Relaxed point defects in BaSrV4N8 (P-31m)

Each is one defect in a periodic cell, named by the atoms that it adds and removes. Nearby atoms may have rearranged, and its site needn't be the most stable one. Unless it was free, the lattice is the bulk crystal's, which may come from another functional.

N in place of one V atom (Ba4N33Sr4V15, charge +4, atomic moments summing to 1.5 μB), loosely relaxed in r2SCAN:
56
Lattice="-5.4408 0 8.0597 -5.4408 0 -8.0597 -5.4408 -9.4237 0" pbc="T T T"
N -9.565 -6.477 -5.902
N -6.401 -1.696 -5.785
Sr -10.885 -9.394 -4.027
Sr -8.174 -4.761 -4.024
N -12.883 -9.418 -2.284
N -7.428 -9.399 -2.285
N -9.846 -7.676 -2.299
N -12.613 -6.468 -2.314
N -10.192 -4.713 -2.311
N -7.152 -3.013 -2.295
N -9.873 -1.717 -2.29
N -4.455 -1.725 -2.291
N -7.116 -6.397 -2.195
N -4.679 -4.753 -2.194
V -13.613 -7.861 -1.798
V -8.145 -7.834 -1.785
V -10.891 -6.286 -1.793
V -10.887 -3.131 -1.811
V -5.424 -3.147 -1.806
V -8.152 -1.584 -1.803
V -2.719 -1.548 -1.791
V -5.427 -6.283 -1.624
Ba -10.886 -9.417 0.028
N -13.623 -7.892 0.01
N -8.175 -7.81 0.027
N -10.935 -6.292 0.001
Ba -8.259 -4.695 -0.027
Ba -13.525 -4.648 -0.024
N -10.887 -3.142 -0.013
N -5.387 -3.123 0.002
N -8.132 -1.622 -0.004
N -2.708 -1.524 0.005
Ba -10.867 -0.089 -0.031
N -5.435 -6.316 0.248
N -5.444 -6.285 1.631
V -13.72 -7.879 1.755
V -8.131 -7.749 1.771
V -10.959 -6.269 1.788
V -5.365 -3.247 1.753
V -10.887 -3.144 1.768
V -8.155 -1.646 1.778
V -2.671 -1.526 1.788
N -5.961 -5.043 2.089
N -6.263 -7.327 2.173
N -8.734 -9.343 2.341
N -9.206 -6.448 2.293
N -11.662 -4.7 2.269
N -9.153 -3.041 2.271
N -3.698 -2.977 2.267
N -6.437 -1.909 2.304
N -8.876 -0.042 2.265
N -12.052 -7.595 2.355
Sr -10.88 -9.4 4.008
Sr -8.142 -4.719 4.036
N -9.931 -7.679 5.841
N -7.175 -2.965 5.765

N in place of one V atom (Ba4N33Sr4V15, charge -2), loosely relaxed in r2SCAN:
56
Lattice="-5.4408 0 8.0597 -5.4408 0 -8.0597 -5.4408 -9.4237 0" pbc="T T T"
Ba -8.211 -4.813 -7.967
N -8.801 -6.502 -5.714
N -6.411 -1.717 -5.742
Sr -10.903 -9.298 -4.085
Sr -8.181 -4.737 -4.041
N -7.141 -6.463 -2.375
N -9.892 -7.685 -2.333
N -12.615 -6.435 -2.316
N -10.155 -4.687 -2.299
N -7.166 -3.019 -2.263
N -9.893 -1.71 -2.269
N -4.45 -1.709 -2.322
N -7.413 -0.026 -2.287
N -1.973 -0.009 -2.295
N -4.71 -4.728 -2.244
V -13.618 -7.858 -1.763
V -8.164 -7.847 -1.819
V -10.894 -6.272 -1.807
V -10.899 -3.127 -1.777
V -5.428 -3.145 -1.791
V -8.15 -1.575 -1.765
V -2.727 -1.566 -1.779
V -5.498 -6.28 -1.647
Ba -16.269 -9.396 0.046
N -8.242 -7.854 -0.045
N -13.573 -7.843 -0.019
N -10.892 -6.271 -0.029
Ba -8.248 -4.678 -0.02
N -10.885 -3.149 0.007
N -5.41 -3.093 0.005
N -8.15 -1.571 0.021
N -2.713 -1.544 0.014
Ba -5.436 -0.006 -0.003
N -5.581 -6.257 0.149
N -6.064 -6.162 1.406
V -8.144 -7.763 1.736
V -13.503 -7.88 1.833
V -10.868 -6.296 1.784
V -5.451 -3.255 1.758
V -10.894 -3.157 1.809
V -8.164 -1.606 1.84
V -2.709 -1.566 1.807
N -6.393 -7.35 2.082
N -6.109 -4.959 2.056
N -11.683 -7.804 2.247
N -9.134 -6.341 2.254
N -11.632 -4.721 2.306
N -9.166 -3.053 2.3
N -3.715 -2.985 2.293
N -8.745 -9.363 2.356
N -6.462 -1.86 2.379
N -8.896 -0.065 2.355
Sr -8.146 -4.718 4.043
Sr -5.397 -0.023 4.043
N -7.185 -2.99 5.765
N -9.928 -7.72 5.886

N in place of one V atom (Ba4N33Sr4V15, charge -4, atomic moments summing to 1.6 μB), loosely relaxed in r2SCAN:
56
Lattice="-5.4408 0 8.0597 -5.4408 0 -8.0597 -5.4408 -9.4237 0" pbc="T T T"
N -8.781 -6.439 -5.852
N -6.424 -1.668 -5.761
N -11.144 -7.092 -4.889
Sr -8.24 -4.737 -4.077
Sr -5.323 -0.183 -3.962
N -7.251 -6.467 -2.406
N -4.685 -4.67 -2.368
N -7.367 -0.056 -2.355
N -12.61 -6.396 -2.325
N -10.122 -4.714 -2.286
N -7.185 -3.022 -2.341
N -9.895 -1.718 -2.311
N -4.401 -1.732 -2.289
N -1.952 -0.025 -2.305
N -9.931 -7.759 -2.239
V -13.573 -7.878 -1.861
V -5.443 -6.322 -1.923
V -8.163 -7.864 -1.819
V -10.891 -6.291 -1.795
V -10.863 -3.152 -1.773
V -5.438 -3.166 -1.818
V -8.146 -1.589 -1.823
V -2.691 -1.586 -1.774
N -5.461 -6.362 -0.282
N -13.567 -7.882 -0.104
N -5.47 -3.169 -0.059
Ba -5.379 -9.292 -0.02
N -8.093 -7.836 -0.029
N -10.901 -6.261 -0.023
Ba -7.987 -4.795 0.04
Ba -2.932 -4.827 0.039
N -10.857 -3.128 0.004
N -8.181 -1.553 -0.041
N -2.727 -1.579 -0.004
Ba -5.453 -0.017 -0.026
V -13.495 -7.842 1.743
V -8.247 -7.845 1.766
V -10.883 -6.254 1.776
V -10.895 -3.115 1.797
V -5.506 -3.067 1.788
V -2.735 -1.583 1.801
V -8.209 -1.509 1.773
N -14.427 -9.396 2.263
N -11.706 -7.754 2.253
N -9.156 -6.352 2.267
N -11.626 -4.675 2.317
N -6.31 -4.408 2.311
N -3.706 -2.976 2.329
N -6.499 -1.555 2.251
N -3.492 -0.029 2.298
N -9.198 -2.936 2.351
N -6.577 -7.521 2.536
Sr -8.145 -4.656 4.02
Sr -5.439 -0.033 4.012
N -9.818 -7.785 5.65
N -7.143 -3.017 5.77

N in place of one V atom (Ba4N33Sr4V15, charge +3, atomic moments summing to 2 μB), loosely relaxed in r2SCAN:
56
Lattice="-5.4408 0 8.0597 -5.4408 0 -8.0597 -5.4408 -9.4237 0" pbc="T T T"
N -9.553 -6.48 -5.902
N -6.394 -1.69 -5.789
Sr -10.884 -9.397 -4.03
Sr -8.175 -4.747 -4.025
N -12.872 -9.418 -2.282
N -7.431 -9.403 -2.289
N -9.861 -7.688 -2.302
N -12.62 -6.468 -2.318
N -10.191 -4.718 -2.311
N -7.15 -3.011 -2.307
N -9.873 -1.725 -2.29
N -4.465 -1.718 -2.283
N -7.125 -6.401 -2.197
N -4.693 -4.757 -2.209
V -13.614 -7.866 -1.794
V -8.153 -7.841 -1.788
V -10.9 -6.29 -1.795
V -10.893 -3.133 -1.816
V -5.433 -3.145 -1.802
V -8.145 -1.589 -1.798
V -2.725 -1.551 -1.787
V -5.43 -6.283 -1.628
N -13.619 -7.895 0.011
N -8.19 -7.812 0.019
N -10.935 -6.294 -0.002
Ba -8.263 -4.696 -0.03
N -10.886 -3.141 -0.016
N -5.392 -3.142 0.011
N -8.127 -1.617 -0.004
N -2.708 -1.524 0.006
Ba -10.855 -0.093 -0.025
Ba -5.444 0 0
N -5.44 -6.288 0.245
N -5.433 -6.287 1.633
V -13.716 -7.878 1.76
V -8.128 -7.745 1.766
V -10.953 -6.267 1.786
V -5.36 -3.22 1.757
V -10.882 -3.141 1.766
V -8.141 -1.644 1.78
V -2.667 -1.52 1.79
N -6.268 -7.34 2.133
N -5.929 -5.04 2.131
N -8.741 -9.337 2.343
N -9.199 -6.434 2.282
N -11.661 -4.696 2.27
N -9.146 -3.046 2.266
N -3.691 -2.961 2.277
N -6.437 -1.895 2.339
N -8.875 -0.039 2.267
N -12.037 -7.601 2.355
Sr -10.884 -9.415 4.018
Sr -8.152 -4.725 4.038
N -9.935 -7.687 5.849
N -7.185 -2.975 5.77
Ba -8.104 -4.641 8.035

N in place of one V atom (Ba4N33Sr4V15, charge +1, atomic moments summing to 0.7 μB), loosely relaxed in r2SCAN:
56
Lattice="-5.4408 0 8.0597 -5.4408 0 -8.0597 -5.4408 -9.4237 0" pbc="T T T"
N -9.553 -6.466 -6.012
N -6.391 -1.694 -5.777
Sr -10.925 -9.349 -4.042
Sr -8.204 -4.758 -4.036
N -7.417 -9.4 -2.281
N -9.857 -7.664 -2.328
N -12.609 -6.463 -2.295
N -10.168 -4.712 -2.289
N -7.16 -3.019 -2.304
N -9.875 -1.724 -2.293
N -4.447 -1.7 -2.301
N -7.424 -0.006 -2.274
N -7.12 -6.395 -2.221
N -4.677 -4.74 -2.245
V -13.607 -7.873 -1.782
V -8.145 -7.83 -1.776
V -10.889 -6.287 -1.778
V -10.887 -3.132 -1.797
V -5.42 -3.148 -1.801
V -8.147 -1.6 -1.783
V -2.723 -1.549 -1.786
V -5.431 -6.265 -1.623
N -13.621 -7.91 0.021
N -8.213 -7.824 0.004
N -10.924 -6.298 0.015
Ba -8.194 -4.709 -0.004
N -10.885 -3.134 -0.002
N -5.389 -3.122 -0.014
N -8.132 -1.62 0.009
N -2.707 -1.535 0.01
Ba -10.881 -0.024 -0.004
Ba -5.416 -0.02 0.01
N -5.435 -6.28 0.198
N -5.498 -6.268 1.612
V -13.73 -7.879 1.771
V -8.092 -7.752 1.774
V -10.945 -6.268 1.806
V -5.388 -3.271 1.757
V -10.883 -3.143 1.781
V -8.146 -1.643 1.799
V -2.681 -1.549 1.802
N -6.317 -7.37 2.121
N -5.997 -4.982 2.102
N -9.196 -6.43 2.284
N -11.678 -4.691 2.271
N -9.145 -3.055 2.28
N -3.686 -3 2.266
N -6.452 -1.898 2.344
N -8.889 -0.036 2.292
N -8.736 -9.363 2.351
N -12.039 -7.598 2.368
Sr -10.878 -9.413 4.022
Sr -8.066 -4.752 3.999
N -7.173 -2.979 5.768
N -9.91 -7.693 5.862
Ba -8.122 -4.65 8.035

N in place of one V atom (Ba4N33Sr4V15, charge -1, atomic moments summing to 0.8 μB), loosely relaxed in r2SCAN:
56
Lattice="-5.4408 0 8.0597 -5.4408 0 -8.0597 -5.4408 -9.4237 0" pbc="T T T"
Ba -8.195 -4.809 -7.971
N -8.8 -6.507 -5.706
N -6.416 -1.712 -5.749
Sr -10.891 -9.312 -4.074
Sr -8.167 -4.744 -4.035
N -9.89 -7.688 -2.324
N -12.622 -6.433 -2.317
N -7.153 -6.428 -2.294
N -10.165 -4.686 -2.309
N -7.16 -3.012 -2.269
N -9.893 -1.71 -2.259
N -4.453 -1.713 -2.318
N -7.421 -0.019 -2.289
N -1.983 -0.001 -2.291
N -4.707 -4.732 -2.243
V -13.621 -7.852 -1.766
V -8.171 -7.848 -1.809
V -10.902 -6.272 -1.812
V -10.902 -3.128 -1.783
V -5.429 -3.146 -1.796
V -8.149 -1.571 -1.77
V -2.728 -1.565 -1.777
V -5.484 -6.278 -1.65
Ba -16.265 -9.404 0.041
N -8.255 -7.86 -0.032
N -13.582 -7.837 -0.027
N -10.894 -6.266 -0.036
Ba -8.266 -4.67 -0.036
N -10.894 -3.155 0.004
N -5.408 -3.106 0.007
N -8.15 -1.572 0.021
N -2.714 -1.543 0.02
Ba -5.451 -0.005 -0.019
N -5.56 -6.245 0.171
N -6.016 -6.158 1.423
V -8.155 -7.777 1.742
V -13.503 -7.881 1.83
V -10.872 -6.299 1.779
V -10.891 -3.159 1.804
V -5.434 -3.248 1.754
V -8.161 -1.608 1.831
V -2.701 -1.564 1.808
N -6.399 -7.33 2.064
N -6.117 -4.975 2.072
N -11.684 -7.806 2.243
N -9.131 -6.351 2.24
N -11.62 -4.722 2.309
N -9.166 -3.057 2.287
N -3.716 -2.993 2.286
N -8.89 -0.072 2.348
N -8.747 -9.366 2.367
N -6.448 -1.873 2.364
Sr -8.151 -4.72 4.039
Sr -5.404 -0.036 4.044
N -7.19 -2.98 5.761
N -9.943 -7.702 5.866

N in place of one V atom (Ba4N33Sr4V15, charge -3, atomic moments summing to 0.8 μB), loosely relaxed in r2SCAN:
56
Lattice="-5.4408 0 8.0597 -5.4408 0 -8.0597 -5.4408 -9.4237 0" pbc="T T T"
N -8.873 -6.465 -5.833
N -6.422 -1.683 -5.772
N -11.066 -7.044 -4.907
Sr -8.251 -4.731 -4.088
Sr -5.338 -0.203 -3.971
N -7.262 -6.486 -2.42
N -4.684 -4.682 -2.351
N -12.588 -6.404 -2.328
N -10.13 -4.721 -2.284
N -7.187 -3.026 -2.34
N -9.902 -1.724 -2.314
N -4.402 -1.733 -2.286
N -7.365 -0.058 -2.344
N -1.951 -0.009 -2.305
N -9.907 -7.775 -2.242
V -13.568 -7.879 -1.856
V -5.442 -6.336 -1.928
V -8.169 -7.863 -1.842
V -10.881 -6.286 -1.785
V -10.87 -3.151 -1.776
V -5.44 -3.175 -1.815
V -8.149 -1.595 -1.826
V -2.699 -1.58 -1.775
N -5.478 -6.392 -0.289
N -13.575 -7.878 -0.098
N -5.471 -3.168 -0.058
Ba -16.226 -9.339 -0.041
N -8.085 -7.797 0.021
N -10.893 -6.27 -0.018
Ba -7.994 -4.764 0.044
N -10.859 -3.129 0.001
N -8.182 -1.565 -0.043
N -2.73 -1.56 -0.002
Ba -5.483 -0.026 -0.006
Ba -2.951 -4.834 0.053
V -8.215 -7.819 1.747
V -13.539 -7.85 1.751
V -10.893 -6.267 1.785
V -10.897 -3.13 1.79
V -5.506 -3.058 1.79
V -2.728 -1.566 1.796
V -8.21 -1.519 1.771
N -6.501 -1.545 2.245
N -14.445 -9.408 2.252
N -8.893 -9.402 2.299
N -11.755 -7.736 2.266
N -9.156 -6.395 2.295
N -11.633 -4.698 2.309
N -6.309 -4.398 2.316
N -9.201 -2.952 2.339
N -3.702 -2.949 2.327
N -6.469 -7.471 2.497
Sr -8.146 -4.646 4.032
Sr -5.426 -0.022 4.001
N -9.81 -7.785 5.647
N -7.153 -3.009 5.78

N in place of one V atom (Ba4N33Sr4V15, charge -5, atomic moments summing to 0.9 μB), loosely relaxed in r2SCAN:
56
Lattice="-5.4408 0 8.0597 -5.4408 0 -8.0597 -5.4408 -9.4237 0" pbc="T T T"
N -8.783 -6.435 -5.863
N -6.422 -1.674 -5.763
N -11.134 -7.115 -4.807
Sr -8.263 -4.744 -4.07
Sr -5.367 -0.133 -3.989
N -7.243 -6.46 -2.415
N -4.675 -4.653 -2.394
N -7.189 -3.022 -2.353
N -12.62 -6.411 -2.303
N -10.133 -4.718 -2.284
N -9.891 -1.724 -2.324
N -4.41 -1.708 -2.307
N -7.375 -0.058 -2.347
N -1.942 -0.02 -2.305
N -9.922 -7.767 -2.196
V -5.437 -6.303 -1.938
V -13.584 -7.884 -1.849
V -8.144 -7.862 -1.801
V -10.89 -6.296 -1.789
V -10.873 -3.152 -1.765
V -5.437 -3.15 -1.84
V -8.156 -1.594 -1.819
V -2.694 -1.583 -1.779
N -5.443 -6.336 -0.302
N -13.572 -7.888 -0.092
N -5.457 -3.152 -0.08
Ba -5.386 -9.273 -0.028
N -8.048 -7.828 -0.015
N -10.899 -6.261 -0.019
Ba -7.975 -4.802 0.019
Ba -2.921 -4.819 0.014
N -10.868 -3.129 0.004
N -8.188 -1.565 -0.037
N -2.737 -1.573 -0.018
Ba -5.442 -0.017 -0.006
V -13.497 -7.843 1.753
V -8.199 -7.845 1.795
V -10.888 -6.256 1.787
V -10.897 -3.121 1.805
V -5.506 -3.063 1.77
V -2.739 -1.584 1.806
V -8.208 -1.521 1.775
N -6.493 -1.55 2.245
N -14.429 -9.408 2.259
N -11.715 -7.765 2.263
N -9.183 -6.354 2.265
N -11.647 -4.662 2.319
N -6.318 -4.403 2.271
N -3.716 -2.987 2.33
N -3.499 -0.051 2.296
N -9.188 -2.954 2.353
N -6.592 -7.509 2.577
Sr -8.108 -4.717 4.007
Sr -5.429 -0.041 4.017
N -9.821 -7.773 5.633
N -7.144 -3.019 5.751

Ba in place of one N atom (Ba5N31Sr4V16, charge +1), loosely relaxed in r2SCAN:
56
Lattice="-5.4408 0 8.0597 -5.4408 0 -8.0597 -5.4408 -9.4237 0" pbc="T T T"
N -6.349 -1.705 -5.779
N -9.149 -6.409 -5.628
Ba -8.747 -9.418 -4.517
Sr -8.143 -4.64 -4.018
Sr -6.3 -0.005 -3.937
N -9.829 -7.827 -2.382
N -12.546 -6.522 -2.372
N -7.112 -2.899 -2.371
N -4.389 -1.598 -2.385
N -7.342 -9.423 -2.321
N -7.221 -6.369 -2.252
N -10.14 -4.796 -2.302
N -4.703 -4.625 -2.302
N -9.987 -1.846 -2.311
N -7.839 -0.001 -2.247
V -13.713 -7.762 -1.807
V -8.119 -7.846 -1.757
V -10.83 -6.384 -1.828
V -5.48 -6.168 -1.775
V -10.923 -3.255 -1.774
V -5.395 -3.038 -1.828
V -8.278 -1.661 -1.802
V -2.678 -1.577 -1.762
N -13.662 -7.838 -0.057
N -8.227 -1.586 -0.052
N -8.144 -7.881 0.005
N -10.879 -6.361 -0.035
N -5.409 -6.201 0.01
Ba -8.156 -4.833 -0.029
Ba -2.717 -4.59 -0.03
N -10.851 -3.225 0.01
N -5.441 -3.062 -0.035
N -2.703 -1.542 0
Ba -5.443 -0.001 0.009
V -13.323 -7.36 1.603
V -7.889 -2.066 1.609
V -8.084 -7.841 1.793
V -10.847 -6.301 1.773
V -5.389 -6.256 1.802
V -10.833 -3.171 1.803
V -5.408 -3.122 1.773
V -2.643 -1.582 1.787
N -6.347 -7.72 2.284
N -9.09 -6.443 2.265
N -11.575 -4.733 2.294
N -6.131 -4.693 2.293
N -3.65 -2.979 2.26
N -11.765 -7.767 2.388
N -9.153 -3.018 2.437
N -6.328 -1.658 2.389
N -3.232 -0.001 2.432
Sr -8.142 -4.783 4.042
Sr -5.117 0.001 4.085
N -9.981 -7.574 5.746
N -7.222 -3.056 5.807
Ba -10.86 -9.422 8.022

Ba in place of one N atom (Ba5N31Sr4V16, charge +3), loosely relaxed in r2SCAN:
56
Lattice="-5.4408 0 8.0597 -5.4408 0 -8.0597 -5.4408 -9.4237 0" pbc="T T T"
N -6.461 -1.662 -5.865
N -9.164 -6.717 -5.576
Ba -9.751 -9.366 -4.235
Sr -8.101 -4.74 -4.057
Sr -7.262 -0.129 -4.127
N -7.5 -9.413 -2.505
N -7.112 -2.913 -2.365
N -9.781 -7.625 -2.285
N -12.544 -6.472 -2.34
N -7.074 -6.386 -2.297
N -10.056 -4.679 -2.29
N -4.63 -4.733 -2.279
N -4.363 -1.781 -2.335
N -9.816 -1.68 -2.294
V -2.641 -1.612 -1.897
N -12.869 -9.418 -1.839
V -8.065 -7.804 -1.845
V -5.356 -6.288 -1.769
V -10.819 -6.237 -1.802
V -5.389 -3.166 -1.816
V -10.793 -3.126 -1.797
V -13.567 -7.778 -1.675
V -8.136 -1.633 -1.652
Ba -10.776 -9.414 -0.054
N -8.055 -7.853 -0.075
N -2.654 -1.576 -0.129
N -5.342 -6.33 0.041
N -10.831 -6.235 -0.025
Ba -13.519 -4.69 -0.034
Ba -8.078 -4.737 -0.02
N -5.407 -3.169 -0.037
N -10.774 -3.115 0.008
N -13.545 -7.694 0.093
N -8.102 -1.719 0.112
V -2.737 -1.629 1.606
V -8.152 -7.817 1.668
V -13.394 -7.839 1.795
V -5.389 -6.377 1.818
V -10.791 -6.215 1.765
V -5.358 -3.217 1.757
V -10.82 -3.065 1.784
V -7.954 -1.572 1.816
N -9.058 -6.362 2.209
N -3.62 -3.081 2.188
N -3.454 -0.014 2.153
N -6.446 -7.8 2.291
N -11.729 -7.661 2.332
N -6.083 -4.78 2.284
N -11.515 -4.652 2.283
N -6.286 -1.773 2.342
N -9.168 -2.699 2.48
Sr -10.865 -9.413 4.03
Sr -8.114 -4.689 4.004
N -7.072 -3.023 5.731
N -9.816 -7.721 5.77
Ba -5.461 -0.002 7.986

Ba in place of one N atom (Ba5N31Sr4V16, charge +5), loosely relaxed in r2SCAN:
56
Lattice="-5.4408 0 8.0597 -5.4408 0 -8.0597 -5.4408 -9.4237 0" pbc="T T T"
N -6.494 -1.757 -5.771
N -9.348 -6.54 -5.482
V -10.972 -6.349 -4.775
Sr -8.183 -4.5 -4.032
Sr -5.423 -0.223 -3.978
N -7.032 -6.533 -2.565
N -12.512 -6.48 -2.518
N -4.839 -4.845 -2.547
N -9.834 -7.684 -2.356
N -10.186 -4.761 -2.38
N -7.469 -9.409 -2.254
N -9.874 -1.763 -2.299
N -12.907 -9.351 -2.224
N -7.155 -2.962 -2.248
N -4.474 -1.856 -2.211
V -13.629 -7.777 -1.849
V -8.107 -7.809 -1.817
V -10.866 -6.322 -1.788
V -5.467 -3.281 -1.795
V -10.882 -3.169 -1.824
V -2.754 -1.563 -1.762
V -8.164 -1.54 -1.782
Ba -10.908 -9.419 0
N -13.845 -7.619 -0.023
N -7.967 -7.621 0.03
N -10.911 -6.318 -0.001
Ba -5.468 -6.326 0.007
Ba -13.378 -4.564 -0.011
Ba -8.434 -4.567 0.006
N -5.462 -3.561 0.001
N -10.904 -3.189 -0.009
N -8.198 -1.561 -0.01
N -2.736 -1.559 0.01
Ba -10.905 -0.319 -0.004
V -13.707 -7.806 1.827
V -10.954 -6.318 1.788
V -5.457 -3.28 1.795
V -10.931 -3.165 1.807
V -8.177 -1.565 1.762
V -2.768 -1.536 1.783
V -8.187 -7.774 1.854
N -8.912 -9.349 2.226
N -3.77 -2.963 2.249
N -6.454 -1.857 2.207
N -14.341 -9.41 2.256
N -9.22 -2.944 2.266
N -11.983 -7.674 2.377
N -11.631 -4.752 2.364
N -9.306 -6.476 2.516
N -6.096 -4.841 2.547
N -6.487 -7.63 2.553
Sr -8.19 -4.456 4.027
Sr -5.511 -0.227 3.977
V -10.852 -6.355 4.786
N -9.894 -7.635 5.518
N -7.153 -2.941 5.786

Ba in place of one N atom (Ba5N31Sr4V16, charge +2, atomic moments summing to 0.9 μB), loosely relaxed in r2SCAN:
56
Lattice="-5.4408 0 8.0597 -5.4408 0 -8.0597 -5.4408 -9.4237 0" pbc="T T T"
N -6.352 -1.714 -5.788
N -9.142 -6.461 -5.645
Ba -3.417 -0.002 -4.442
Sr -11.804 -9.422 -3.966
Sr -8.14 -4.683 -4.022
N -9.824 -7.812 -2.36
N -12.547 -6.527 -2.413
N -7.11 -2.895 -2.411
N -4.383 -1.616 -2.356
N -10.138 -4.802 -2.291
N -4.701 -4.622 -2.29
N -9.986 -1.856 -2.321
N -1.899 0.001 -2.297
N -7.22 -6.363 -2.235
N -7.853 0 -2.236
V -13.715 -7.755 -1.825
V -10.847 -6.378 -1.828
V -5.483 -6.168 -1.769
V -10.921 -3.258 -1.769
V -5.411 -3.047 -1.823
V -8.279 -1.667 -1.823
V -8.113 -7.842 -1.745
V -2.669 -1.582 -1.746
Ba -16.273 -9.422 -0.057
N -13.645 -7.811 -0.075
N -8.206 -1.609 -0.073
N -8.141 -7.883 0.015
N -10.867 -6.356 -0.027
N -5.408 -6.203 0.018
Ba -8.15 -4.796 -0.023
Ba -2.711 -4.628 -0.027
N -10.85 -3.22 0.018
N -5.43 -3.068 -0.022
N -2.697 -1.54 0.013
Ba -5.443 0.001 -0.011
V -13.345 -7.46 1.609
V -7.907 -1.962 1.611
V -8.084 -7.834 1.793
V -10.823 -6.307 1.776
V -5.39 -6.249 1.799
V -10.829 -3.175 1.799
V -5.38 -3.116 1.78
V -2.645 -1.59 1.791
N -6.351 -7.71 2.273
N -9.078 -6.422 2.262
N -11.567 -4.744 2.286
N -6.126 -4.679 2.288
N -3.635 -3.003 2.263
N -11.75 -7.762 2.372
N -9.142 -2.963 2.417
N -6.312 -1.663 2.375
N -3.218 0 2.444
Sr -8.141 -4.743 4.039
Sr -5.156 0.001 4.084
N -9.982 -7.565 5.738
N -7.217 -3.061 5.822

Ba in place of one N atom (Ba5N31Sr4V16, charge +4, atomic moments summing to 0.7 μB), loosely relaxed in r2SCAN:
56
Lattice="-5.4408 0 8.0597 -5.4408 0 -8.0597 -5.4408 -9.4237 0" pbc="T T T"
N -6.505 -1.886 -6.083
N -9.071 -6.498 -5.741
Ba -9.311 -8.853 -4.197
Sr -8.087 -4.684 -4.044
Sr -6.539 -0.718 -4.039
N -4.446 -1.645 -2.467
N -12.538 -6.415 -2.351
N -7.141 -2.827 -2.416
N -7.42 -9.375 -2.331
N -10.084 -4.736 -2.332
N -4.705 -4.639 -2.293
N -9.917 -1.736 -2.271
N -7.16 -6.354 -2.21
N -9.766 -7.684 -2.083
N -7.628 -0.001 -2.119
V -13.624 -7.746 -1.899
V -2.722 -1.569 -1.877
V -10.83 -6.257 -1.759
V -5.421 -6.208 -1.778
V -10.87 -3.194 -1.842
V -5.421 -3.068 -1.831
V -8.24 -1.608 -1.693
V -8.028 -7.804 -1.609
Ba -10.847 -9.411 -0.055
N -13.527 -7.716 -0.111
N -10.779 -3.274 -0.055
N -2.859 -1.547 -0.124
N -5.369 -6.312 0.023
N -10.817 -6.244 0.026
Ba -8.105 -4.754 0.023
N -5.467 -3.089 -0.05
N -7.97 -7.886 0.144
N -8.137 -1.528 0.107
V -13.395 -7.675 1.584
V -2.795 -1.643 1.633
V -10.811 -3.224 1.698
V -5.434 -3.189 1.749
V -10.763 -6.326 1.81
V -5.384 -6.326 1.789
V -8.049 -1.565 1.817
V -8.003 -7.893 1.916
N -6.155 -4.764 2.242
N -3.718 -3.072 2.214
N -11.784 -7.784 2.287
N -9.046 -6.489 2.333
N -11.498 -4.773 2.306
N -6.39 -1.748 2.342
N -6.241 -7.829 2.418
N -9.143 -2.826 2.37
N -3.238 -0.076 2.43
Sr -8.148 -4.675 4.013
Sr -5.267 -0.011 4.047
N -9.9 -7.602 5.7
N -7.162 -3.002 5.76
Ba -8.134 -4.652 8
Ba -5.485 -0.031 7.967

Sr in place of one N atom (Ba4N31Sr5V16, charge +1), loosely relaxed in r2SCAN:
56
Lattice="-5.4408 0 8.0597 -5.4408 0 -8.0597 -5.4408 -9.4237 0" pbc="T T T"
N -6.397 -1.738 -5.781
N -9.142 -6.425 -5.675
Sr -8.753 -9.418 -4.244
Sr -8.142 -4.679 -4.031
Sr -6.3 -0.005 -3.979
N -9.798 -7.823 -2.41
N -12.52 -6.53 -2.441
N -7.078 -2.892 -2.446
N -4.355 -1.602 -2.411
N -7.318 -9.421 -2.271
N -10.126 -4.793 -2.291
N -4.687 -4.631 -2.291
N -9.959 -1.848 -2.319
N -7.207 -6.36 -2.239
N -7.768 0 -2.208
V -13.679 -7.754 -1.832
V -10.821 -6.385 -1.834
V -5.467 -6.177 -1.774
V -10.904 -3.248 -1.772
V -5.381 -3.039 -1.836
V -8.238 -1.671 -1.834
V -8.103 -7.834 -1.736
V -2.66 -1.587 -1.739
N -13.616 -7.803 -0.074
N -8.173 -1.621 -0.074
N -8.162 -7.869 0.018
N -10.869 -6.377 -0.044
N -5.402 -6.216 0.016
Ba -8.152 -4.768 -0.003
Ba -2.711 -4.654 -0.004
N -10.843 -3.21 0.017
N -5.431 -3.047 -0.046
N -2.723 -1.552 0.015
Ba -10.833 -0.001 -0.033
Ba -5.456 0 -0.023
V -13.414 -7.557 1.649
V -7.975 -1.864 1.651
V -8.114 -7.827 1.801
V -10.875 -6.326 1.774
V -5.399 -6.25 1.797
V -10.842 -3.177 1.798
V -5.438 -3.099 1.773
V -2.681 -1.594 1.799
N -6.389 -7.691 2.282
N -9.126 -6.425 2.263
N -11.59 -4.748 2.274
N -6.149 -4.679 2.273
N -3.689 -2.998 2.261
N -8.684 -9.422 2.439
N -11.799 -7.775 2.399
N -9.143 -3 2.382
N -6.359 -1.65 2.4
Sr -8.14 -4.743 4.03
Sr -5.163 0 4.08
N -9.959 -7.575 5.74
N -7.202 -3.061 5.82
